Relaxed structures from a DFT study of AlMe2Cl adsorbed on bare InP(110)

They can include metastable forms and reference structures, such as a clean host or a free molecule. Learned potentials proposed many of the starting structures, and made any amorphous part.

A slab (AlC2ClH6In30P30), relaxed in r2SCAN+rVV10 with the first 24 atoms held:
70
Lattice="12.4857 0 0 0 11.7716 0 0 0 30" pbc="T T F"
P 2.082 1.655 5
P 6.243 1.657 5.001
P 10.404 1.655 5
P 2.081 7.543 5.002
P 6.243 7.545 5.001
P 10.405 7.543 5.002
In 0 0.414 5.651
In 4.163 0.413 5.651
In 8.323 0.413 5.651
In 0 6.3 5.651
In 4.162 6.301 5.651
In 8.323 6.301 5.651
In 2.083 2.927 7.23
In 6.243 2.928 7.231
In 10.403 2.927 7.23
In 2.08 8.813 7.234
In 6.243 8.815 7.232
In 10.406 8.813 7.234
P 0 4.403 7.308
P 4.162 4.407 7.311
P 8.323 4.407 7.311
P 0 10.293 7.313
P 4.161 10.292 7.313
P 8.325 10.292 7.313
In 0.014 0.01 9.388
In 8.307 0.007 9.388
P 2.086 1.512 9.397
P 6.232 1.508 9.395
P 10.401 1.488 9.374
In 0.008 5.903 9.386
In 4.163 5.888 9.4
In 8.324 5.908 9.386
P 2.089 7.394 9.389
P 6.239 7.394 9.39
P 10.41 7.398 9.388
In 4.156 11.768 9.4
In 10.414 2.998 11.441
In 2.072 2.943 11.549
In 6.25 2.946 11.538
P 0.01 4.437 11.455
P 4.161 4.411 11.493
P 8.318 4.439 11.467
P 0.006 10.27 11.452
P 4.151 10.261 11.469
P 8.327 10.269 11.452
In 2.067 8.755 11.584
In 6.238 8.784 11.566
In 10.414 8.775 11.573
In 0.144 0.352 13.122
In 4.177 0.386 13.11
In 8.229 0.36 13.111
In 4.131 6.301 13.178
In 8.317 6.265 13.245
In 12.43 6.141 13.348
P 10.433 1.53 13.579
P 2.133 1.669 13.802
P 6.232 1.669 13.79
P 2.037 7.508 13.809
P 6.221 7.539 13.801
P 10.392 7.565 13.788
H 8.371 4.055 14.401
Cl 12.291 4.305 15.258
C 8.859 4.217 15.371
Al 10.429 3.016 15.519
H 9.206 5.252 15.485
H 8.094 4.041 16.131
H 11.705 1.393 17.042
C 10.764 1.946 17.112
H 9.968 1.214 17.281
H 10.824 2.571 18.008

A slab (AlC2ClH6In30P30), relaxed in r2SCAN+rVV10 with the first 24 atoms held:
70
Lattice="12.4857 0 0 0 11.7716 0 0 0 30" pbc="T T F"
P 2.082 1.655 5
P 6.243 1.657 5.001
P 10.404 1.655 5
P 2.081 7.543 5.002
P 6.243 7.545 5.001
P 10.405 7.543 5.002
In 0 0.414 5.651
In 4.163 0.413 5.651
In 8.323 0.413 5.651
In 0 6.3 5.651
In 4.162 6.301 5.651
In 8.323 6.301 5.651
In 2.083 2.927 7.23
In 6.243 2.928 7.231
In 10.403 2.927 7.23
In 2.08 8.813 7.234
In 6.243 8.815 7.232
In 10.406 8.813 7.234
P 0 4.403 7.308
P 4.162 4.407 7.311
P 8.323 4.407 7.311
P 0 10.293 7.313
P 4.161 10.292 7.313
P 8.325 10.292 7.313
In 4.145 0.007 9.388
In 8.337 0.009 9.388
P 2.071 1.508 9.395
P 6.239 1.487 9.374
P 10.409 1.512 9.397
In 0.001 5.885 9.398
In 4.162 5.909 9.386
In 8.332 5.906 9.389
P 2.077 7.393 9.39
P 6.247 7.4 9.387
P 10.414 7.394 9.389
In 12.479 11.769 9.4
In 6.253 2.998 11.44
In 2.089 2.946 11.538
In 10.395 2.943 11.549
P -0.001 4.41 11.492
P 4.157 4.439 11.466
P 8.334 4.438 11.457
P 4.165 10.269 11.453
P 8.33 10.27 11.453
P 12.475 10.261 11.469
In 2.076 8.784 11.566
In 6.252 8.775 11.573
In 10.392 8.755 11.584
In 0.016 0.386 13.11
In 4.068 0.361 13.112
In 8.469 0.352 13.121
In 4.156 6.264 13.245
In 12.456 6.3 13.178
In 8.268 6.142 13.349
P 6.272 1.53 13.579
P 2.071 1.67 13.79
P 10.457 1.669 13.802
P 2.06 7.538 13.801
P 10.362 7.508 13.809
P 6.23 7.565 13.787
H 4.215 4.058 14.392
Cl 8.127 4.306 15.263
C 4.695 4.22 15.366
Al 6.264 3.017 15.519
H 5.043 5.254 15.483
H 3.924 4.044 16.12
H 7.526 1.388 17.049
C 6.589 1.947 17.115
H 5.787 1.222 17.281
H 6.651 2.573 18.01

A slab (AlC2ClH6In30P30), relaxed in r2SCAN+rVV10 with the first 24 atoms held:
70
Lattice="12.4857 0 0 0 11.7716 0 0 0 30" pbc="T T F"
P 2.082 1.655 5
P 6.243 1.657 5.001
P 10.404 1.655 5
P 2.081 7.543 5.002
P 6.243 7.545 5.001
P 10.405 7.543 5.002
In 0 0.414 5.651
In 4.163 0.413 5.651
In 8.323 0.413 5.651
In 0 6.3 5.651
In 4.162 6.301 5.651
In 8.323 6.301 5.651
In 2.083 2.927 7.23
In 6.243 2.928 7.231
In 10.403 2.927 7.23
In 2.08 8.813 7.234
In 6.243 8.815 7.232
In 10.406 8.813 7.234
P 0 4.403 7.308
P 4.162 4.407 7.311
P 8.323 4.407 7.311
P 0 10.293 7.313
P 4.161 10.292 7.313
P 8.325 10.292 7.313
In 0 0.024 9.387
In 4.17 0.021 9.39
In 8.324 0.003 9.401
P 2.085 1.515 9.387
P 6.251 1.51 9.389
P 10.401 1.509 9.389
In 4.176 5.894 9.387
In 8.317 5.882 9.399
In 12.469 5.89 9.384
P 2.076 7.371 9.375
P 6.247 7.397 9.397
P 10.395 7.392 9.396
In 2.09 8.883 11.441
P 0.003 4.384 11.452
P 4.168 4.385 11.453
P 8.313 4.375 11.469
In 6.233 8.829 11.549
In 10.412 8.832 11.538
P 4.171 10.323 11.456
P 8.322 10.297 11.493
P 12.479 10.325 11.467
In 2.089 2.89 11.572
In 6.229 2.87 11.585
In 10.399 2.899 11.566
In 4.305 6.239 13.121
In 12.39 6.247 13.11
In 8.338 6.272 13.11
In 8.293 0.414 13.178
In 12.479 0.379 13.244
In 4.105 0.256 13.348
P 2.108 7.417 13.579
P 6.198 1.622 13.808
P 2.067 1.68 13.787
P 10.383 1.653 13.801
P 6.294 7.556 13.802
P 10.393 7.556 13.791
H 0.036 9.94 14.404
Cl 3.963 10.191 15.259
C 0.53 10.108 15.37
Al 2.099 8.904 15.519
H 0.881 11.142 15.475
H 12.254 9.939 16.136
H 3.369 7.282 17.048
C 2.428 7.835 17.114
H 1.631 7.105 17.281
H 2.486 8.462 18.009

A slab (AlC2ClH6In30P30), relaxed in r2SCAN+rVV10 with the first 24 atoms held:
70
Lattice="12.4857 0 0 0 11.7716 0 0 0 30" pbc="T T F"
P 2.082 1.655 5
P 6.243 1.657 5.001
P 10.404 1.655 5
P 2.081 7.543 5.002
P 6.243 7.545 5.001
P 10.405 7.543 5.002
In 0 0.414 5.651
In 4.163 0.413 5.651
In 8.323 0.413 5.651
In 0 6.3 5.651
In 4.162 6.301 5.651
In 8.323 6.301 5.651
In 2.083 2.927 7.23
In 6.243 2.928 7.231
In 10.403 2.927 7.23
In 2.08 8.813 7.234
In 6.243 8.815 7.232
In 10.406 8.813 7.234
P 0 4.403 7.308
P 4.162 4.407 7.311
P 8.323 4.407 7.311
P 0 10.293 7.313
P 4.161 10.292 7.313
P 8.325 10.292 7.313
In 4.145 0.007 9.388
In 8.337 0.009 9.388
P 2.071 1.508 9.395
P 6.239 1.487 9.374
P 10.409 1.512 9.397
In 0.001 5.885 9.398
In 4.162 5.908 9.386
In 8.332 5.907 9.389
P 2.077 7.393 9.391
P 6.247 7.4 9.387
P 10.414 7.394 9.389
In 12.479 11.769 9.4
In 6.253 2.998 11.44
In 2.089 2.946 11.538
In 10.395 2.943 11.549
P -0.001 4.411 11.492
P 4.157 4.439 11.467
P 8.334 4.438 11.456
P 4.165 10.27 11.453
P 8.33 10.27 11.453
P 12.475 10.262 11.469
In 2.076 8.784 11.566
In 6.252 8.776 11.573
In 10.392 8.755 11.584
In 0.015 0.386 13.111
In 4.068 0.362 13.112
In 8.469 0.352 13.121
In 4.155 6.265 13.244
In 12.455 6.3 13.177
In 8.269 6.143 13.348
P 6.272 1.531 13.579
P 2.07 1.67 13.791
P 10.457 1.67 13.802
P 2.059 7.538 13.801
P 10.362 7.509 13.809
P 6.23 7.565 13.788
H 4.216 4.063 14.4
Cl 8.129 4.306 15.26
C 4.697 4.218 15.375
Al 6.268 3.016 15.52
H 5.042 5.253 15.494
H 3.927 4.037 16.128
H 7.541 1.393 17.045
C 6.598 1.942 17.112
H 5.803 1.207 17.271
H 6.65 2.564 18.011

The free adsorbate (AlC2ClH6), relaxed in r2SCAN+rVV10:
10
AlC2ClH6
Al 0.485 0.222 -0.238
C 0.722 -1.251 0.997
H 1.086 -0.883 1.961
H 1.47 -1.961 0.638
H -0.205 -1.796 1.189
C -1.194 1.027 -0.772
H -1.402 0.817 -1.825
H -1.159 2.115 -0.681
H -2.044 0.664 -0.191
Cl 2.239 1.046 -1.076
